Relaxed crystal structures

Be2PbSnP4 (I-4), relaxed in r2SCAN:
{"group": "I-4", "cell": {"a": 5.453, "c": 10.973}, "sites": [["Be", "2a", 0, 0, 0], ["Be", "2c", 0, 0.5, 0.25], ["Sn", "2b", 0, 0, 0.5], ["Pb", "2d", 0, 0.5, 0.75], ["P", "8g", 0.1918, 0.2575, 0.1222]]}

BePbP2 (I-42d), relaxed in r2SCAN:
{"group": "I-42d", "cell": {"a": 5.497, "c": 11.072}, "sites": [["Be", "4a", 0, 0, 0], ["Pb", "4b", 0, 0, 0.5], ["P", "8d", 0.1842, 0.25, 0.125]]}

Be2PbSnP4 (I-4), relaxed in r2SCANh:
{"group": "I-4", "cell": {"a": 5.442, "c": 10.94}, "sites": [["Be", "2a", 0, 0, 0], ["Be", "2c", 0, 0.5, 0.25], ["Sn", "2b", 0, 0, 0.5], ["Pb", "2d", 0, 0.5, 0.75], ["P", "8g", 0.193, 0.2571, 0.1224]]}
